Relaxed structures: Pmn21 Te2SO7(010) on P-3m1 BaMg2Sb2(10-11)

2 cells of Te2SO7(010) on 2 of BaMg2Sb2(10-11), with [001] along [1-210]; the film is strained by +3.9% and +3.6% in the plane and −2.8% along its normal. The learned potential PET-MAD placed the film on the substrate, for up to three pairs of terminations. DFT then relaxed up to 6 Å on each side of the interface, with the rest of the substrate held and the rest of the film rigid, and the same atoms of each slab alone.

The interface (12 Ba, 24 Mg, 84 O, 12 S, 24 Sb and 24 Te atoms), relaxed in r2SCAN+rVV10:
180
Lattice="4.7759 0 0 0 18.277 0 0 0 57.6" pbc="T T F"
Mg 2.39 4.942 6.616
Mg 0.002 14.08 6.616
Sb 0.003 6.345 6.974
Sb 2.391 15.484 6.974
Ba 2.39 8.935 7.199
Ba 0.003 18.073 7.199
Sb 2.39 2.319 7.451
Sb 0.002 11.457 7.451
Mg 0.003 3.673 8.352
Mg 2.391 12.811 8.352
Mg 0.003 6.783 9.841
Mg 2.391 15.921 9.841
Sb 2.388 8.212 10.651
Sb 0 17.351 10.651
Ba 2.388 1.651 10.919
Ba 0 10.789 10.919
Sb 0 4.226 11.158
Sb 2.388 13.364 11.158
Mg 2.388 5.632 11.99
Mg 0 14.771 11.99
Mg 2.388 8.68 13.536
Mg 0 17.818 13.536
Sb 2.388 0.948 14.368
Sb 0 10.086 14.368
Ba 0 3.523 14.607
Ba 2.388 12.661 14.607
Sb 2.388 6.098 14.846
Sb 0 15.236 14.846
Mg 0 7.504 15.678
Mg 2.388 16.642 15.678
Mg 2.388 1.413 17.224
Mg 0 10.552 17.224
Sb 0 2.82 18.056
Sb 2.388 11.958 18.056
Ba 2.388 5.395 18.295
Ba 0 14.533 18.295
Sb 0 7.97 18.534
Sb 2.388 17.108 18.534
Mg 0 0.237 19.367
Mg 2.388 9.376 19.367
Mg 0 3.285 20.912
Mg 2.388 12.424 20.912
Sb 2.388 4.692 21.744
Sb 0 13.83 21.744
Ba 4.765 7.263 22.005
Ba 2.396 16.389 22.022
Sb 0.032 0.699 22.225
Sb 2.353 9.854 22.242
Mg 2.431 2.117 23.071
Mg 4.728 11.275 23.115
Mg 2.42 5.21 24.589
Mg 4.737 14.328 24.62
Sb 4.774 6.611 25.449
Sb 2.376 15.721 25.497
Ba 0.046 0.006 25.678
Ba 2.33 9.158 25.684
Sb 2.515 2.558 25.893
Sb 4.63 11.722 25.968
Mg 0.144 4.003 26.543
Mg 2.207 13.157 26.719
O 0.905 4.3 28.423
O 1.632 13.389 28.693
S 0.488 4.283 29.806
S 0.825 13.39 29.894
O 4.429 3.053 30.043
O 4.743 12.173 29.974
O 4.734 14.6 29.971
O 4.412 5.498 30.052
O 1.612 4.284 30.757
O 1.728 13.394 31.095
Te 3.312 2.484 31.835
Te 3.309 6.053 31.844
Te 3.429 11.635 31.784
Te 3.424 15.149 31.79
O 0.233 1.833 32.416
O 0.234 6.69 32.428
O 0.304 10.876 32.364
O 0.303 15.9 32.373
O 3.688 4.265 32.502
O 3.911 13.392 32.478
O 1.38 8.813 33.623
O 2.692 11.206 33.597
O 2.687 15.581 33.604
O 1.371 17.976 33.628
O 2.635 2.08 33.681
O 2.636 6.432 33.697
Te 0.989 10.607 34.225
Te 0.985 16.18 34.232
Te 0.939 1.475 34.276
Te 0.939 7.042 34.287
O 1.079 4.266 35.142
O 1.087 13.4 35.144
O 4.065 8.834 35.323
O 4.065 17.973 35.323
O 2.132 0.908 36.102
O 2.133 7.603 36.115
O 2.132 10.047 36.102
O 2.133 16.741 36.115
S 2.979 8.826 36.321
S 2.979 17.965 36.321
S 0.606 4.261 36.523
S 0.606 13.399 36.523
O 4.539 3.033 36.717
O 4.536 5.485 36.725
O 4.539 12.172 36.717
O 4.536 14.623 36.725
O 1.698 4.261 37.509
O 1.698 13.399 37.509
O 3.457 8.822 37.694
O 3.457 17.961 37.694
Te 3.381 2.46 38.564
Te 3.385 6.059 38.575
Te 3.381 11.598 38.564
Te 3.385 15.198 38.575
O 0.301 1.836 39.139
O 0.306 6.682 39.15
O 0.301 10.974 39.139
O 0.306 15.821 39.15
O 3.753 4.257 39.192
O 3.753 13.396 39.192
O 2.691 2.123 40.407
O 2.698 6.397 40.418
O 1.359 8.828 40.374
O 2.691 11.262 40.407
O 2.698 15.536 40.418
O 1.359 17.966 40.374
Te 0.993 1.496 40.981
Te 1 7.023 40.995
Te 0.993 10.635 40.981
Te 1 16.161 40.995
O 1.083 4.255 41.891
O 1.083 13.394 41.891
O 4.065 8.834 42.062
O 4.065 17.973 42.062
O 2.132 0.908 42.841
O 2.132 10.047 42.841
O 2.133 7.603 42.855
O 2.133 16.741 42.855
S 2.979 8.826 43.06
S 2.979 17.965 43.06
S 0.606 4.261 43.262
S 0.606 13.399 43.262
O 4.539 3.033 43.456
O 4.536 5.485 43.464
O 4.539 12.172 43.456
O 4.536 14.623 43.464
O 1.698 4.261 44.248
O 1.698 13.399 44.248
O 3.457 8.822 44.433
O 3.457 17.961 44.433
Te 3.372 2.466 45.314
Te 3.375 6.05 45.329
Te 3.372 11.605 45.314
Te 3.375 15.188 45.329
O 0.277 1.821 45.921
O 3.821 4.254 45.943
O 0.283 6.683 45.938
O 0.277 10.959 45.921
O 3.821 13.393 45.943
O 0.283 15.822 45.938
O 1.447 8.823 47.077
O 1.447 17.962 47.077
O 2.647 2.164 47.17
O 2.656 6.347 47.186
O 2.647 11.303 47.17
O 2.656 15.486 47.186
Te 0.989 1.429 47.782
Te 0.996 7.083 47.799
Te 0.989 10.568 47.782
Te 0.996 16.221 47.799
O 4.075 8.828 48.574
O 4.075 17.966 48.574
O 2.214 0.911 49.514
O 2.209 7.62 49.522
O 2.214 10.049 49.514
O 2.209 16.758 49.522
S 3.093 8.834 49.713
S 3.093 17.973 49.713
O 3.697 8.835 50.995
O 3.697 17.973 50.995

The strained slab of Pmn21 Te2SO7(010) alone (84 O, 12 S and 24 Te atoms), relaxed in r2SCAN+rVV10:
120
Lattice="4.7759 0 0 0 18.277 0 0 0 35.84" pbc="T T F"
O 1.336 4.255 6.749
O 1.337 13.393 6.744
S 0.709 4.253 8.018
S 0.708 13.391 8.013
O 4.603 3.039 8.208
O 4.604 5.465 8.213
O 4.595 12.182 8.2
O 4.598 14.599 8.207
O 1.683 4.248 9.175
O 1.687 13.389 9.167
Te 3.373 2.513 9.925
Te 3.371 5.984 9.933
Te 3.374 11.653 9.922
Te 3.372 15.123 9.931
O 0.246 1.773 10.535
O 0.245 6.718 10.546
O 0.245 10.913 10.536
O 0.245 15.857 10.546
O 3.814 4.247 10.65
O 3.816 13.386 10.649
O 2.653 2.091 11.764
O 2.652 6.403 11.773
O 1.398 8.816 11.754
O 2.653 11.231 11.762
O 2.651 15.542 11.771
O 1.398 17.955 11.753
Te 0.974 1.464 12.38
Te 0.973 7.033 12.389
Te 0.974 10.602 12.379
Te 0.973 16.172 12.389
O 1.092 4.257 13.277
O 1.092 13.395 13.277
O 4.075 8.825 13.458
O 4.075 17.964 13.458
O 2.142 0.899 14.237
O 2.143 7.594 14.25
O 2.142 10.038 14.237
O 2.143 16.732 14.25
S 2.989 8.818 14.456
S 2.989 17.956 14.456
S 0.616 4.252 14.658
S 0.616 13.39 14.658
O 4.549 3.025 14.851
O 4.546 5.476 14.86
O 4.549 12.163 14.851
O 4.546 14.614 14.86
O 1.708 4.252 15.644
O 1.708 13.39 15.644
O 3.467 8.813 15.829
O 3.467 17.952 15.829
Te 3.39 2.451 16.698
Te 3.395 6.05 16.71
Te 3.39 11.589 16.698
Te 3.395 15.189 16.71
O 0.311 1.827 17.273
O 3.763 4.248 17.327
O 0.316 6.673 17.284
O 0.311 10.965 17.273
O 3.763 13.387 17.327
O 0.316 15.812 17.284
O 2.7 2.114 18.542
O 1.369 8.819 18.509
O 2.7 11.253 18.542
O 1.369 17.957 18.509
O 2.708 6.388 18.552
O 2.708 15.527 18.552
Te 1.003 1.488 19.116
Te 1.01 7.014 19.129
Te 1.003 10.626 19.116
Te 1.01 16.152 19.129
O 1.093 4.247 20.025
O 1.093 13.385 20.025
O 4.075 8.825 20.197
O 4.075 17.964 20.197
O 2.142 0.899 20.976
O 2.143 7.594 20.989
O 2.142 10.038 20.976
O 2.143 16.732 20.989
S 2.989 8.818 21.195
S 2.989 17.956 21.195
S 0.616 4.252 21.397
S 0.616 13.39 21.397
O 4.549 3.025 21.591
O 4.546 5.476 21.599
O 4.549 12.163 21.591
O 4.546 14.614 21.599
O 1.708 4.252 22.383
O 1.708 13.39 22.383
O 3.467 8.813 22.568
O 3.467 17.952 22.568
Te 3.382 2.458 23.448
Te 3.382 11.596 23.448
Te 3.385 6.041 23.463
Te 3.385 15.179 23.463
O 0.287 1.812 24.056
O 3.831 4.245 24.077
O 0.293 6.675 24.072
O 0.287 10.95 24.056
O 3.831 13.384 24.077
O 0.293 15.813 24.072
O 1.457 8.815 25.212
O 1.457 17.953 25.212
O 2.657 2.155 25.304
O 2.665 6.338 25.321
O 2.657 11.294 25.304
O 2.665 15.477 25.321
Te 0.999 1.42 25.917
Te 1.006 7.074 25.933
Te 0.999 10.559 25.917
Te 1.005 16.212 25.933
O 4.085 8.819 26.709
O 4.085 17.957 26.709
O 2.224 0.902 27.649
O 2.224 10.041 27.649
O 2.219 7.611 27.656
O 2.219 16.75 27.656
S 3.102 8.825 27.848
S 3.102 17.964 27.848
O 3.707 8.826 29.13
O 3.707 17.964 29.13
